Relaxed structures from a DFT study of Fe on Al's site at the I1 stacking fault on (0001) in AlN (P63mc)

They can include metastable forms and reference structures, such as a clean host or a free molecule. Learned potentials proposed many of the starting structures, and made any amorphous part.

A guest at one site (Al131FeN132, net moment 5 μB), relaxed in r2SCAN:
264
Lattice="9.3213 -5.3817 0 0 10.7633 0 -1.5536 0.8969 27.4203" pbc="T T T"
N 4.661 -2.691 1.879
N 7.768 -2.691 1.88
N 0 0 1.88
N 3.107 0 1.88
N 6.214 0 1.879
N 1.554 2.691 1.881
N 4.661 2.691 1.88
N 7.768 2.691 1.879
N 0 5.382 1.88
N 3.107 5.382 1.88
N 6.214 5.382 1.879
N 1.554 8.073 1.879
Al 7.767 -4.485 2.471
Al 3.107 -1.794 2.471
Al 6.214 -1.794 2.471
Al 1.554 0.897 2.472
Al 4.661 0.897 2.471
Al 7.767 0.897 2.471
Al 0 3.588 2.472
Al 3.107 3.588 2.472
Al 6.215 3.588 2.471
Al 1.554 6.279 2.471
Al 4.661 6.279 2.471
Al 0 8.969 2.471
N 3.107 -1.795 4.369
N 6.214 -1.793 4.369
N 1.554 0.896 4.371
N 4.662 0.896 4.368
N 7.767 0.897 4.369
N 0 3.588 4.371
N 3.108 3.588 4.371
N 6.215 3.588 4.369
N 1.554 6.28 4.368
N 4.662 6.279 4.369
N 7.767 6.278 4.368
N 0 8.968 4.369
Al 4.661 -2.691 4.962
Al 7.766 -2.692 4.959
Al 3.109 -0.001 4.959
Al 6.215 0 4.963
Al 1.554 2.691 4.961
Al 4.663 2.69 4.959
Al 7.768 2.691 4.962
Al 0 5.384 4.959
Al 3.107 5.384 4.959
Al 6.214 5.381 4.963
Al 1.554 8.073 4.963
Al -0.002 10.762 4.959
N 4.661 -2.691 6.86
N 7.764 -2.693 6.856
N 3.111 -0.002 6.856
N 6.215 -0.001 6.861
N 1.554 2.691 6.862
N 4.664 2.688 6.856
N 7.768 2.691 6.86
N 0 5.386 6.856
N 3.107 5.386 6.856
N 6.213 5.381 6.861
N 1.554 8.074 6.861
N -0.004 10.761 6.856
Al 1.554 0.89 7.441
Al -0.006 3.591 7.441
Al 3.113 3.591 7.441
Al 7.767 -4.485 7.452
Al 3.108 -1.794 7.454
Al 6.214 -1.795 7.454
Al 4.661 0.896 7.452
Al 7.768 0.898 7.454
Al 6.215 3.587 7.454
Al 1.554 6.279 7.452
Al 4.661 6.279 7.454
Al -0.001 8.969 7.454
N 1.554 0.832 9.331
N -0.056 3.62 9.331
N 3.163 3.62 9.331
N 7.767 -4.485 9.353
N 6.206 -1.793 9.353
N 4.661 0.896 9.353
N 7.763 0.903 9.353
N 6.222 3.588 9.353
N 1.554 6.279 9.353
N 4.665 6.285 9.353
N -0.003 8.962 9.353
N 3.11 8.962 9.353
Al 4.661 -2.691 9.947
Al 7.755 -2.693 9.948
Al 3.115 -0.01 9.948
Al 6.215 -0.001 9.945
Fe 1.554 2.691 9.941
Al 4.673 2.689 9.948
Al 7.768 2.691 9.947
Al -0.005 5.393 9.948
Al 3.112 5.393 9.948
Al 6.213 5.381 9.945
Al 1.554 8.073 9.945
Al -0.008 10.753 9.948
N 4.661 -2.691 11.847
N 7.766 -2.691 11.847
N 3.108 -0.002 11.847
N 6.214 0 11.845
N 4.663 2.691 11.847
N 7.768 2.691 11.847
N -0.001 5.383 11.847
N 3.109 5.383 11.847
N 6.215 5.382 11.845
N 1.554 8.071 11.845
N 0 10.761 11.847
N 1.554 2.691 11.906
Al 7.768 -4.485 12.439
Al 6.212 -1.793 12.44
Al 1.554 0.886 12.448
Al 4.66 0.897 12.439
Al 7.766 0.898 12.44
Al -0.009 3.593 12.448
Al 3.116 3.593 12.448
Al 6.216 3.589 12.44
Al 1.554 6.278 12.439
Al 4.663 6.279 12.44
Al 0 8.967 12.44
Al 3.107 8.967 12.44
N 7.768 -4.485 14.35
N 4.66 0.897 14.35
N 1.554 6.278 14.35
N 6.213 -1.793 14.351
N 1.554 0.892 14.358
N 7.767 0.897 14.351
N -0.004 3.59 14.358
N 3.111 3.59 14.358
N 6.215 3.589 14.351
N 4.662 6.279 14.351
N 0 8.968 14.351
N 3.107 8.968 14.351
Al 6.215 -3.587 14.955
Al 4.66 -0.897 14.955
Al 7.765 -0.895 14.958
Al 0 1.794 14.956
Al 3.107 1.794 14.956
Al 6.214 1.795 14.955
Al 1.554 4.484 14.956
Al 4.664 4.486 14.958
Al 7.769 4.485 14.955
Al 0 7.174 14.955
Al 3.108 7.174 14.955
Al 1.554 9.863 14.958
N 6.215 -3.587 16.852
N 4.66 -0.897 16.852
N 7.766 -0.896 16.855
N 0 1.794 16.853
N 3.107 1.794 16.853
N 6.214 1.794 16.852
N 1.554 4.485 16.853
N 4.662 4.485 16.855
N 7.768 4.485 16.852
N 0 7.175 16.852
N 3.107 7.175 16.852
N 1.554 9.865 16.855
Al 7.768 -4.485 17.444
Al 3.107 -1.795 17.445
Al 6.214 -1.794 17.445
Al 1.554 0.896 17.444
Al 4.661 0.897 17.444
Al 7.767 0.897 17.445
Al 0 3.588 17.444
Al 3.108 3.588 17.444
Al 6.215 3.588 17.445
Al 1.554 6.278 17.444
Al 4.661 6.279 17.445
Al 0 8.969 17.445
N 7.768 -4.485 19.342
N 3.107 -1.794 19.342
N 6.214 -1.794 19.342
N 1.554 0.897 19.342
N 4.661 0.897 19.342
N 7.768 0.897 19.342
N 0 3.588 19.342
N 3.107 3.588 19.342
N 6.215 3.588 19.342
N 1.554 6.279 19.342
N 4.661 6.279 19.342
N 0 8.969 19.342
Al 6.214 -3.588 19.934
Al 1.554 -0.897 19.934
Al 4.661 -0.897 19.934
Al 7.768 -0.897 19.934
Al 0 1.794 19.933
Al 3.107 1.794 19.933
Al 6.214 1.794 19.934
Al 1.554 4.485 19.933
Al 4.661 4.485 19.934
Al 7.768 4.485 19.934
Al 0 7.175 19.934
Al 3.107 7.175 19.934
N 6.214 -3.588 21.832
N 1.554 -0.897 21.831
N 4.661 -0.897 21.832
N 7.768 -0.897 21.831
N 0 1.794 21.831
N 3.107 1.794 21.831
N 6.214 1.794 21.832
N 1.554 4.485 21.831
N 4.661 4.485 21.831
N 7.768 4.485 21.832
N 0 7.175 21.832
N 3.107 7.175 21.832
Al 7.768 -4.485 22.423
Al 3.107 -1.794 22.423
Al 6.214 -1.794 22.423
Al 1.554 0.897 22.423
Al 4.661 0.897 22.423
Al 7.768 0.897 22.423
Al 0 3.588 22.423
Al 3.107 3.588 22.423
Al 6.214 3.588 22.423
Al 1.554 6.278 22.423
Al 4.661 6.279 22.423
Al 0 8.969 22.423
N 7.768 -4.485 24.321
N 3.107 -1.794 24.321
N 6.214 -1.794 24.321
N 1.554 0.897 24.321
N 4.661 0.897 24.321
N 7.768 0.897 24.321
N 0 3.588 24.321
N 3.107 3.588 24.321
N 6.214 3.588 24.321
N 1.554 6.279 24.321
N 4.661 6.279 24.321
N 0 8.969 24.321
Al 6.214 -3.588 24.913
Al 1.554 -0.897 24.913
Al 4.661 -0.897 24.913
Al 7.768 -0.897 24.913
Al 0 1.794 24.913
Al 3.107 1.794 24.913
Al 6.214 1.794 24.913
Al 1.554 4.485 24.913
Al 4.661 4.485 24.913
Al 7.768 4.485 24.913
Al 0 7.175 24.913
Al 3.107 7.176 24.913
N 6.214 -3.588 26.811
N 1.554 -0.897 26.81
N 4.661 -0.897 26.81
N 7.768 -0.897 26.811
N 0 1.794 26.811
N 3.107 1.794 26.811
N 6.214 1.794 26.81
N 1.554 4.485 26.811
N 4.661 4.485 26.81
N 7.768 4.485 26.81
N 0 7.175 26.811
N 3.107 7.176 26.81
Al 3.107 -1.794 27.402
Al 6.214 -1.794 27.402
Al -1.553 0.897 27.402
Al 1.554 0.897 27.402
Al 4.661 0.897 27.402
Al 7.768 0.897 27.402
Al 0 3.588 27.403
Al 3.107 3.588 27.402
Al 6.214 3.588 27.402
Al 1.554 6.279 27.402
Al 4.661 6.279 27.402
Al 0 8.97 27.402

A guest at one site (Al131FeN132, net moment 5 μB), relaxed in r2SCAN:
264
Lattice="9.3213 -5.3817 0 0 10.7633 0 -1.5536 0.8969 27.4203" pbc="T T T"
N 4.661 -2.691 1.882
N 7.768 -2.691 1.883
N 0.001 0 1.882
N 3.108 0 1.882
N 6.215 0 1.882
N 1.554 2.69 1.882
N 4.661 2.691 1.882
N 7.768 2.691 1.883
N 0 5.381 1.883
N 3.108 5.381 1.883
N 6.215 5.381 1.883
N 1.554 8.072 1.882
Al 7.768 -4.485 2.474
Al 3.108 -1.794 2.474
Al 6.215 -1.794 2.474
Al 1.554 0.897 2.474
Al 4.661 0.897 2.474
Al 7.768 0.897 2.474
Al 0.001 3.587 2.474
Al 3.108 3.587 2.474
Al 6.215 3.587 2.474
Al 1.554 6.279 2.474
Al 4.661 6.278 2.474
Al 0.001 8.969 2.474
N 7.768 -4.485 4.372
N 3.108 -1.794 4.372
N 6.215 -1.794 4.372
N 1.554 0.897 4.372
N 4.661 0.897 4.372
N 7.768 0.897 4.372
N 0.001 3.587 4.372
N 3.107 3.587 4.372
N 6.215 3.587 4.372
N 1.554 6.278 4.372
N 4.661 6.278 4.372
N 0 8.969 4.372
Al 4.661 -2.691 4.963
Al 7.768 -2.691 4.963
Al 0 0 4.964
Al 3.108 0 4.964
Al 6.215 0 4.963
Al 1.554 2.691 4.964
Al 4.661 2.691 4.963
Al 7.768 2.691 4.963
Al 0 5.381 4.963
Al 3.108 5.381 4.963
Al 6.215 5.381 4.963
Al 1.554 8.072 4.963
N 4.661 -2.691 6.861
N 7.768 -2.691 6.861
N 0 0 6.861
N 3.108 0 6.861
N 6.215 0 6.861
N 1.554 2.691 6.861
N 4.661 2.69 6.861
N 7.768 2.691 6.861
N 0 5.381 6.861
N 3.108 5.381 6.861
N 6.215 5.381 6.861
N 1.554 8.072 6.861
Al 7.768 -4.485 7.453
Al 3.108 -1.794 7.453
Al 6.215 -1.794 7.453
Al 1.554 0.897 7.453
Al 4.661 0.897 7.453
Al 7.768 0.897 7.453
Al 0 3.588 7.453
Al 3.108 3.588 7.453
Al 6.215 3.587 7.453
Al 1.554 6.278 7.453
Al 4.661 6.278 7.453
Al 0 8.969 7.453
N 1.554 6.279 9.35
N 7.768 -4.485 9.351
N 3.108 -1.794 9.351
N 6.215 -1.794 9.35
N 1.554 0.897 9.351
N 4.661 0.897 9.351
N 7.768 0.897 9.35
N 0 3.588 9.351
N 3.107 3.588 9.351
N 6.214 3.587 9.35
N 4.661 6.278 9.35
N 0 8.969 9.351
Al 4.662 -2.691 9.942
Al 7.768 -2.691 9.942
Al 0 0 9.942
Al 3.108 0 9.942
Al 6.215 -0.001 9.942
Al 1.554 2.691 9.942
Al 4.661 2.691 9.942
Al 7.767 2.69 9.942
Al 0.001 5.382 9.942
Al 3.107 5.382 9.942
Al 6.214 5.381 9.942
Al 1.554 8.072 9.942
N 4.663 -2.692 11.84
N 7.769 -2.691 11.84
N 0 0 11.84
N 3.108 0 11.84
N 6.216 -0.001 11.84
N 1.554 2.691 11.84
N 4.661 2.69 11.84
N 7.767 2.69 11.84
N 0.001 5.383 11.84
N 3.107 5.383 11.84
N 6.213 5.38 11.84
N 1.554 8.073 11.84
Al 3.109 -1.795 12.431
Al 6.215 -1.795 12.434
Al 1.554 0.897 12.432
Al 4.663 0.896 12.431
Al 7.768 0.897 12.434
Al 0.001 3.589 12.431
Al 3.107 3.589 12.431
Al 6.214 3.587 12.434
Al 1.554 6.279 12.434
Al 4.661 6.278 12.434
Al 7.767 6.277 12.431
Al -0.001 8.968 12.431
N 3.111 -1.796 14.34
N 6.216 -1.795 14.346
N 1.554 0.897 14.346
N 4.664 0.894 14.34
N 7.768 0.897 14.344
N 0.001 3.591 14.34
N 3.107 3.591 14.34
N 6.213 3.587 14.346
N 1.554 6.28 14.346
N 4.661 6.278 14.344
N 7.765 6.276 14.34
N -0.003 8.968 14.34
Al 4.662 -0.898 14.948
Al -0.005 1.797 14.939
Al 3.113 1.797 14.939
Al 1.554 4.485 14.948
Al 7.767 4.484 14.948
Al 1.554 9.86 14.939
Al 6.214 -3.589 14.95
Al 7.768 -0.896 14.95
Al 6.215 1.793 14.95
Al 4.661 4.485 14.95
Al 0 7.175 14.95
Al 3.108 7.175 14.95
N 4.662 -0.898 16.848
N 7.763 -0.891 16.849
N -0.056 1.826 16.828
N 3.163 1.826 16.828
N 6.222 1.794 16.849
N 1.554 4.485 16.848
N 4.666 4.491 16.849
N 7.768 4.484 16.848
N -0.003 7.168 16.849
N 3.111 7.168 16.849
N 6.207 7.176 16.849
N 1.554 9.802 16.828
Al 6.216 -1.795 17.44
Fe 1.554 0.897 17.438
Al 4.674 0.895 17.443
Al 7.768 0.897 17.443
Al -0.004 3.6 17.443
Al 3.112 3.6 17.443
Al 6.214 3.587 17.44
Al 1.554 6.279 17.44
Al 4.661 6.278 17.443
Al 7.755 6.276 17.443
Al -0.008 8.959 17.443
Al 3.116 8.959 17.443
N 7.766 -4.485 19.342
N 6.214 -1.794 19.341
N 4.663 0.897 19.342
N 7.768 0.897 19.342
N -0.001 3.589 19.342
N 3.109 3.589 19.342
N 6.215 3.588 19.341
N 1.554 6.278 19.341
N 4.661 6.278 19.342
N 0 8.967 19.342
N 3.108 8.967 19.342
N 1.554 0.897 19.403
Al 6.213 -3.587 19.935
Al 4.661 -0.897 19.935
Al 7.766 -0.896 19.935
Al -0.01 1.799 19.943
Al 3.117 1.799 19.943
Al 6.217 1.795 19.935
Al 1.554 4.484 19.935
Al 4.663 4.486 19.935
Al 7.769 4.485 19.935
Al 0 7.173 19.935
Al 3.108 7.173 19.935
Al 1.554 9.855 19.943
N 6.214 -3.588 21.833
N 4.661 -0.897 21.833
N 7.767 -0.897 21.833
N -0.005 1.797 21.839
N 3.113 1.797 21.839
N 6.216 1.794 21.833
N 1.554 4.484 21.833
N 4.662 4.485 21.833
N 7.768 4.485 21.833
N 0 7.174 21.833
N 3.108 7.174 21.833
N 1.554 9.86 21.839
Al 3.109 -1.796 22.428
Al 6.215 -1.794 22.425
Al 1.554 0.897 22.419
Al 4.663 0.896 22.428
Al 7.768 0.897 22.425
Al 0 3.59 22.428
Al 3.108 3.59 22.428
Al 6.215 3.588 22.425
Al 1.554 6.278 22.425
Al 4.661 6.278 22.425
Al 7.766 6.278 22.428
Al -0.001 8.967 22.428
N 3.109 -1.795 24.325
N 6.215 -1.794 24.323
N 1.554 0.897 24.32
N 4.662 0.896 24.325
N 7.768 0.897 24.323
N 0 3.589 24.325
N 3.108 3.589 24.325
N 6.214 3.587 24.323
N 1.554 6.279 24.323
N 4.661 6.278 24.323
N 7.767 6.278 24.325
N -0.001 8.969 24.325
Al 6.214 -3.588 24.916
Al 1.554 -0.897 24.914
Al 4.662 -0.897 24.916
Al 7.768 -0.897 24.916
Al 0.001 1.793 24.914
Al 3.107 1.793 24.914
Al 6.215 1.794 24.916
Al 1.554 4.485 24.916
Al 4.661 4.485 24.916
Al 7.768 4.484 24.916
Al 0 7.175 24.916
Al 3.108 7.175 24.916
N 6.214 -3.588 26.813
N 1.554 -0.897 26.812
N 4.661 -0.897 26.814
N 7.768 -0.897 26.813
N 0.001 1.794 26.812
N 3.107 1.794 26.812
N 6.215 1.794 26.813
N 1.554 4.485 26.814
N 4.661 4.485 26.813
N 7.768 4.484 26.814
N 0 7.175 26.813
N 3.108 7.175 26.813
Al 3.107 -1.794 27.405
Al 6.215 -1.794 27.405
Al -1.553 0.897 27.405
Al 1.554 0.897 27.404
Al 4.661 0.897 27.405
Al 0 3.587 27.405
Al 3.108 3.587 27.405
Al 6.215 3.588 27.405
Al -1.553 6.278 27.405
Al 1.554 6.278 27.406
Al 4.661 6.278 27.405
Al 0.001 8.969 27.405

A guest at one site (Al131FeN132, net moment 5 μB), relaxed in r2SCAN:
264
Lattice="9.3213 -5.3817 0 0 10.7633 0 -1.5536 0.8969 27.4203" pbc="T T T"
N 4.661 -2.69 1.883
N 7.767 -2.689 1.884
N 0.001 0 1.945
N 3.11 0 1.884
N 6.215 0 1.884
N 1.555 2.692 1.884
N 4.662 2.691 1.883
N 7.768 2.689 1.884
N 0.001 5.381 1.883
N 3.108 5.382 1.884
N 6.213 5.382 1.884
N 1.555 8.071 1.884
Al 7.758 -4.479 2.485
Al 3.107 -1.794 2.477
Al 6.213 -1.793 2.477
Al 1.564 0.903 2.485
Al 4.663 0.898 2.477
Al 7.768 0.895 2.477
Al 0.001 3.587 2.477
Al 3.109 3.589 2.477
Al 6.215 3.588 2.477
Al 1.554 6.277 2.477
Al 4.659 6.28 2.477
Al 0.001 8.958 2.485
N 7.763 -4.482 4.382
N 3.107 -1.794 4.375
N 6.214 -1.793 4.375
N 1.559 0.9 4.382
N 4.662 0.897 4.375
N 7.768 0.896 4.375
N 0 3.588 4.375
N 3.108 3.588 4.375
N 6.215 3.588 4.375
N 1.554 6.278 4.375
N 4.66 6.279 4.375
N 0 8.964 4.382
Al 4.661 -2.691 4.968
Al 7.767 -2.689 4.97
Al 0 0 4.961
Al 3.11 0 4.97
Al 6.215 0 4.967
Al 1.555 2.693 4.97
Al 4.661 2.691 4.968
Al 7.767 2.689 4.97
Al 0 5.382 4.968
Al 3.108 5.382 4.967
Al 6.212 5.381 4.97
Al 1.555 8.071 4.97
N 4.661 -2.691 6.865
N 7.768 -2.69 6.867
N 0 0 6.862
N 3.109 0 6.867
N 6.215 0 6.865
N 1.554 2.692 6.867
N 4.661 2.691 6.865
N 7.767 2.69 6.867
N 0 5.382 6.865
N 3.108 5.382 6.865
N 6.214 5.381 6.867
N 1.555 8.072 6.867
Al 7.769 -4.485 7.456
Al 3.108 -1.794 7.458
Al 6.214 -1.794 7.458
Al 1.554 0.897 7.456
Al 4.661 0.897 7.458
Al 7.768 0.897 7.458
Al 0 3.588 7.458
Al 3.108 3.588 7.458
Al 6.214 3.588 7.458
Al 1.554 6.278 7.458
Al 4.661 6.279 7.458
Al 0 8.97 7.456
N 7.768 -4.485 9.354
N 3.108 -1.794 9.356
N 6.214 -1.794 9.356
N 1.554 0.897 9.354
N 4.661 0.897 9.356
N 7.768 0.897 9.356
N 0 3.588 9.356
N 3.108 3.588 9.356
N 6.215 3.588 9.356
N 1.554 6.278 9.356
N 4.661 6.279 9.356
N 0 8.97 9.354
Al 4.661 -2.691 9.948
Al 7.768 -2.691 9.947
Al 0 0 9.946
Al 3.107 0 9.947
Al 6.215 0 9.947
Al 1.554 2.691 9.947
Al 4.661 2.691 9.948
Al 7.768 2.691 9.947
Al 0 5.382 9.948
Al 3.108 5.382 9.947
Al 6.215 5.382 9.947
Al 1.554 8.073 9.947
N 4.661 -2.691 11.845
N 7.768 -2.691 11.845
N 0 0 11.844
N 3.107 0 11.845
N 6.215 0 11.845
N 1.554 2.691 11.845
N 4.661 2.691 11.845
N 7.768 2.691 11.845
N 0 5.382 11.845
N 3.108 5.382 11.845
N 6.215 5.382 11.845
N 1.554 8.073 11.845
Al 7.768 -4.485 12.437
Al 3.107 -1.794 12.437
Al 6.215 -1.794 12.437
Al 1.554 0.897 12.437
Al 4.661 0.897 12.437
Al 7.768 0.897 12.437
Al 0 3.588 12.437
Al 3.108 3.588 12.437
Al 6.215 3.588 12.437
Al 1.554 6.279 12.437
Al 4.661 6.279 12.437
Al 0 8.97 12.437
N 7.768 -4.485 14.347
N 3.108 -1.794 14.347
N 6.215 -1.794 14.347
N 1.554 0.897 14.347
N 4.661 0.897 14.347
N 7.768 0.897 14.347
N 0 3.588 14.347
N 3.108 3.588 14.347
N 6.215 3.588 14.347
N 1.554 6.279 14.347
N 4.661 6.279 14.347
N 0 8.97 14.347
Al 6.215 -3.588 14.951
Al 1.554 -0.897 14.951
Al 4.661 -0.897 14.951
Al 7.768 -0.897 14.951
Al 0 1.794 14.951
Al 3.108 1.794 14.951
Al 6.215 1.794 14.951
Al 1.554 4.485 14.951
Al 4.661 4.485 14.951
Al 7.768 4.485 14.951
Al 0.001 7.176 14.951
Al 3.108 7.176 14.951
N 6.215 -3.588 16.849
N 1.554 -0.897 16.848
N 4.661 -0.897 16.848
N 7.768 -0.897 16.848
N 0 1.794 16.849
N 3.108 1.794 16.848
N 6.215 1.794 16.848
N 1.554 4.485 16.848
N 4.661 4.485 16.848
N 7.768 4.485 16.849
N 0.001 7.176 16.848
N 3.108 7.176 16.848
Al 7.768 -4.485 17.44
Al 3.108 -1.794 17.439
Al 6.215 -1.794 17.44
Al 1.554 0.897 17.44
Al 4.661 0.897 17.439
Al 7.768 0.897 17.439
Al 0.001 3.588 17.44
Al 3.108 3.588 17.439
Al 6.215 3.588 17.44
Al 1.554 6.279 17.439
Al 4.661 6.279 17.44
Al 0.001 8.97 17.44
N 7.768 -4.485 19.338
N 3.108 -1.794 19.337
N 6.215 -1.794 19.338
N 1.554 0.897 19.338
N 4.661 0.897 19.337
N 7.768 0.897 19.337
N 0.001 3.588 19.338
N 3.108 3.588 19.337
N 6.215 3.588 19.338
N 1.554 6.279 19.337
N 4.661 6.279 19.338
N 0 8.97 19.338
Al 6.215 -3.588 19.93
Al 1.555 -0.897 19.929
Al 4.661 -0.897 19.929
Al 7.768 -0.896 19.929
Al 0.001 1.794 19.93
Al 3.108 1.794 19.929
Al 6.215 1.794 19.929
Al 1.555 4.485 19.929
Al 4.661 4.485 19.929
Al 7.768 4.485 19.93
Al 0.001 7.175 19.929
Al 3.107 7.176 19.929
N 6.214 -3.587 21.828
N 1.555 -0.897 21.826
N 4.661 -0.896 21.826
N 7.768 -0.896 21.826
N 0.001 1.794 21.828
N 3.108 1.794 21.826
N 6.215 1.793 21.826
N 1.555 4.485 21.826
N 4.66 4.484 21.826
N 7.768 4.484 21.828
N 0.001 7.175 21.826
N 3.107 7.176 21.826
Al 7.768 -4.485 22.419
Al 3.108 -1.794 22.42
Al 6.215 -1.792 22.417
Al 1.556 0.896 22.417
Al 4.661 0.897 22.42
Al 7.768 0.898 22.42
Al 0.001 3.59 22.417
Al 3.107 3.588 22.42
Al 6.213 3.587 22.417
Al 1.554 6.279 22.42
Al 4.659 6.278 22.417
Al 0.003 8.968 22.417
N 7.768 -4.485 24.32
N 3.109 -1.795 24.319
N 6.215 -1.79 24.314
N 1.558 0.895 24.314
N 4.661 0.897 24.317
N 7.768 0.898 24.319
N 0 3.592 24.314
N 3.107 3.587 24.319
N 6.211 3.586 24.314
N 1.554 6.279 24.317
N 4.658 6.276 24.314
N 0.004 8.968 24.314
Al 6.209 -3.584 24.899
Al 1.555 -0.897 24.91
Al 4.661 -0.896 24.912
Al 7.768 -0.896 24.91
Al 0.006 1.797 24.899
Al 3.109 1.793 24.912
Al 6.214 1.794 24.912
Al 1.554 4.486 24.912
Al 4.661 4.484 24.91
Al 7.768 4.478 24.899
Al 0.001 7.175 24.912
Al 3.107 7.175 24.912
N 6.159 -3.555 26.789
N 1.555 -0.897 26.81
N 4.657 -0.891 26.811
N 7.768 -0.896 26.811
N 0.057 1.826 26.789
N 3.116 1.795 26.811
N 6.212 1.787 26.811
N 7.768 4.42 26.789
N 1.559 4.491 26.811
N 4.661 4.484 26.81
N 0.004 7.168 26.811
N 3.1 7.176 26.811
Al 3.109 -1.794 27.403
Al 6.21 -1.782 27.406
Fe -1.553 0.897 27.4
Al 1.567 0.895 27.406
Al 4.661 0.897 27.405
Al 0.005 3.6 27.406
Al 3.107 3.587 27.403
Al 6.207 3.578 27.406
Al -1.553 6.28 27.403
Al 1.554 6.279 27.405
Al 4.648 6.277 27.406
Al 0.009 8.959 27.406
